Relaxed structures from a DFT study of these cases:
- Cu in place of one Sc atom in the top plane of the Sc-terminated ScSi(010) surface; axes c < a < b
- Cu in place of one Sc atom 2.6 Å below the Sc-terminated ScSi(010) surface; axes c < a < b
- Cu in place of one Sc atom 4.8 Å below the Sc-terminated ScSi(010) surface; axes c < a < b

They can include metastable forms, forms that only their symmetry keeps from distorting, and reference structures, such as a clean host or a free molecule. Many lattices were held, and may come from another functional. Learned potentials proposed many of the starting structures, and made any amorphous part.

A slab (1 Cu, 23 Sc and 24 Si atoms), relaxed in rev-vdW-DF2 with the first 16 atoms held:
48
Lattice="7.9506 0 0 -3.9753 7.3165 0 0 0 26.1" pbc="T T F"
Sc 1.988 2.744 5.5
Sc 5.963 2.744 5.5
Sc -1.988 6.402 5.5
Sc 1.988 6.402 5.5
Si 0 0.915 6.062
Si 3.975 0.915 6.062
Si 0 4.573 6.062
Si 3.975 4.573 6.062
Si 0 2.744 7.682
Si 3.975 2.744 7.682
Si 0 6.402 7.682
Si 3.975 6.402 7.682
Sc 1.988 0.915 8.244
Sc 5.963 0.915 8.244
Sc -1.988 4.573 8.244
Sc 1.988 4.573 8.244
Sc -0.002 2.744 10.431
Sc 3.973 2.744 10.431
Sc -0.002 6.4 10.43
Sc 3.973 6.4 10.43
Si 1.986 0.915 10.995
Si 5.961 0.914 11.004
Si -1.99 4.569 10.998
Si 1.985 4.574 10.999
Si 1.985 2.745 12.604
Si 5.961 2.746 12.616
Si -1.99 6.399 12.598
Si 1.985 6.398 12.616
Sc -0.001 0.914 13.18
Sc 3.971 0.914 13.18
Sc -0.002 4.572 13.186
Sc 3.973 4.572 13.186
Sc -1.991 6.374 15.341
Sc 5.959 2.736 15.379
Sc 1.984 2.764 15.355
Sc 1.984 6.409 15.379
Si 0 0.913 15.919
Si 3.967 0.914 15.919
Si -0.004 4.573 15.948
Si 3.972 4.573 15.949
Cu 1.984 0.864 17.462
Si 0.032 2.725 17.598
Si 3.935 2.725 17.599
Si -0.037 6.417 17.603
Si 4.003 6.417 17.603
Sc 5.959 0.915 18.006
Sc -1.992 4.557 18.027
Sc 1.983 4.588 18.029

A slab (1 Cu, 23 Sc and 24 Si atoms), relaxed in rev-vdW-DF2 with the first 16 atoms held:
48
Lattice="7.9506 0 0 -3.9753 7.3165 0 0 0 26.1" pbc="T T F"
Sc 1.988 2.744 5.5
Sc 5.963 2.744 5.5
Sc -1.988 6.402 5.5
Sc 1.988 6.402 5.5
Si 0 0.915 6.062
Si 3.975 0.915 6.062
Si 0 4.573 6.062
Si 3.975 4.573 6.062
Si 0 2.744 7.682
Si 3.975 2.744 7.682
Si 0 6.402 7.682
Si 3.975 6.402 7.682
Sc 1.988 0.915 8.244
Sc 5.963 0.915 8.244
Sc -1.988 4.573 8.244
Sc 1.988 4.573 8.244
Sc -0.002 2.742 10.433
Sc 3.974 2.743 10.433
Sc -0.001 6.397 10.434
Sc 3.973 6.397 10.434
Si 1.986 0.903 10.991
Si 5.961 0.918 10.991
Si -1.989 4.568 10.996
Si 1.986 4.579 10.996
Si 1.985 2.738 12.579
Si 5.961 2.751 12.606
Si -1.99 6.395 12.608
Si 1.985 6.397 12.611
Sc -0.011 0.915 13.161
Sc 3.982 0.916 13.162
Sc 0.01 4.568 13.19
Sc 3.961 4.568 13.19
Cu 1.983 2.193 14.931
Sc 5.96 2.844 15.346
Sc -1.99 6.457 15.353
Sc 1.985 6.525 15.355
Si 0.014 1.046 15.901
Si 3.955 1.047 15.901
Si 0.037 4.636 15.936
Si 3.933 4.636 15.938
Si -0.011 2.852 17.618
Si 3.982 2.853 17.62
Si -0.017 6.513 17.569
Si 3.988 6.513 17.57
Sc 1.985 1.068 17.897
Sc 1.985 4.652 17.897
Sc 5.961 1.031 17.991
Sc -1.989 4.672 18.011

A slab (1 Cu, 23 Sc and 24 Si atoms), relaxed in rev-vdW-DF2 with the first 16 atoms held:
48
Lattice="7.9506 0 0 -3.9753 7.3165 0 0 0 26.1" pbc="T T F"
Sc 1.988 2.744 5.5
Sc 5.963 2.744 5.5
Sc -1.988 6.402 5.5
Sc 1.988 6.402 5.5
Si 0 0.915 6.062
Si 3.975 0.915 6.062
Si 0 4.573 6.062
Si 3.975 4.573 6.062
Si 0 2.744 7.682
Si 3.975 2.744 7.682
Si 0 6.402 7.682
Si 3.975 6.402 7.682
Sc 1.988 0.915 8.244
Sc 5.963 0.915 8.244
Sc -1.988 4.573 8.244
Sc 1.988 4.573 8.244
Sc -0.007 2.742 10.433
Sc 3.971 2.742 10.429
Sc -0.003 6.398 10.433
Sc 3.972 6.403 10.433
Si 1.986 0.909 11
Si 5.959 0.915 10.991
Si -1.991 4.568 10.991
Si 1.986 4.575 10.999
Si 1.982 2.742 12.59
Si 5.956 2.742 12.597
Si -1.992 6.401 12.609
Si 1.983 6.398 12.61
Sc -0.005 0.924 13.188
Sc 3.969 0.908 13.166
Sc -0.005 4.56 13.188
Sc 3.969 4.575 13.166
Cu 2.57 2.741 14.947
Sc 5.887 2.741 15.343
Sc -2.042 6.38 15.354
Sc 1.934 6.418 15.354
Si 3.913 0.913 15.914
Si -0.028 0.959 15.931
Si -0.028 4.522 15.931
Si 3.913 4.568 15.914
Si -0.086 2.74 17.61
Si 3.916 2.74 17.611
Si -0.081 6.384 17.585
Si 3.894 6.412 17.587
Sc 1.924 0.954 17.888
Sc 1.923 4.527 17.888
Sc 5.877 0.916 18.003
Sc -2.073 4.564 18.004

A slab (1 Cu, 23 Sc and 24 Si atoms), relaxed in rev-vdW-DF2 with the first 16 atoms held:
48
Lattice="7.9506 0 0 -3.9753 7.3165 0 0 0 26.1" pbc="T T F"
Sc 1.988 2.744 5.5
Sc 5.963 2.744 5.5
Sc -1.988 6.402 5.5
Sc 1.988 6.402 5.5
Si 0 0.915 6.062
Si 3.975 0.915 6.062
Si 0 4.573 6.062
Si 3.975 4.573 6.062
Si 0 2.744 7.682
Si 3.975 2.744 7.682
Si 0 6.402 7.682
Si 3.975 6.402 7.682
Sc 1.988 0.915 8.244
Sc 5.963 0.915 8.244
Sc -1.988 4.573 8.244
Sc 1.988 4.573 8.244
Sc -0.002 2.767 10.448
Sc 3.974 2.754 10.426
Sc 3.974 6.38 10.416
Sc -0.002 6.386 10.452
Si 1.97 0.912 11.003
Si 5.977 0.911 11.003
Si -1.99 4.571 10.969
Si 1.987 4.571 10.969
Si 1.963 2.755 12.594
Si 5.983 2.754 12.594
Si -1.931 6.365 12.569
Si 1.927 6.365 12.57
Sc -0.002 0.848 13.159
Sc 3.973 0.938 13.162
Sc 3.974 4.568 13.162
Cu -0.002 3.852 13.566
Sc -1.973 6.308 15.323
Sc 1.969 6.308 15.323
Sc 1.992 2.648 15.351
Sc 5.954 2.648 15.351
Si -0.002 0.813 15.9
Si 3.973 0.812 15.891
Si -0.003 4.474 15.902
Si 3.973 4.486 15.893
Si -0.002 2.647 17.569
Si 3.974 2.652 17.583
Si -0.002 6.312 17.575
Si 3.974 6.307 17.571
Sc -1.984 4.479 17.947
Sc 1.98 4.479 17.947
Sc 1.99 0.816 17.964
Sc 5.957 0.815 17.964

A slab (1 Cu, 23 Sc and 24 Si atoms), relaxed in rev-vdW-DF2 with the first 16 atoms held:
48
Lattice="7.9506 0 0 -3.9753 7.3165 0 0 0 26.1" pbc="T T F"
Sc 1.988 2.744 5.5
Sc 5.963 2.744 5.5
Sc -1.988 6.402 5.5
Sc 1.988 6.402 5.5
Si 0 0.915 6.062
Si 3.975 0.915 6.062
Si 0 4.573 6.062
Si 3.975 4.573 6.062
Si 0 2.744 7.682
Si 3.975 2.744 7.682
Si 0 6.402 7.682
Si 3.975 6.402 7.682
Sc 1.988 0.915 8.244
Sc 5.963 0.915 8.244
Sc -1.988 4.573 8.244
Sc 1.988 4.573 8.244
Sc 3.969 2.756 10.423
Sc 3.969 6.388 10.422
Sc 0.006 2.771 10.452
Sc 0.006 6.374 10.452
Si 1.984 0.904 10.997
Si 5.96 0.924 10.997
Si -1.992 4.572 10.964
Si 1.995 4.572 10.966
Si 1.98 2.749 12.587
Si 6.028 2.783 12.577
Si -1.923 6.362 12.576
Si 1.979 6.394 12.587
Sc 0.018 0.884 13.159
Sc 3.994 0.944 13.159
Sc 3.978 4.572 13.163
Cu 0.483 4.568 13.484
Sc 2.035 2.74 15.336
Sc 6.025 2.746 15.322
Sc -1.925 6.393 15.322
Sc 2.034 6.4 15.336
Si 0.056 0.909 15.888
Si 4.031 0.912 15.888
Si 0.065 4.57 15.891
Si 4.029 4.57 15.893
Si 0.059 2.74 17.552
Si 4.031 2.742 17.567
Si 0.059 6.399 17.553
Si 4.031 6.398 17.568
Sc -1.926 4.57 17.935
Sc 2.036 4.57 17.949
Sc 2.044 0.909 17.956
Sc 6.019 0.915 17.956
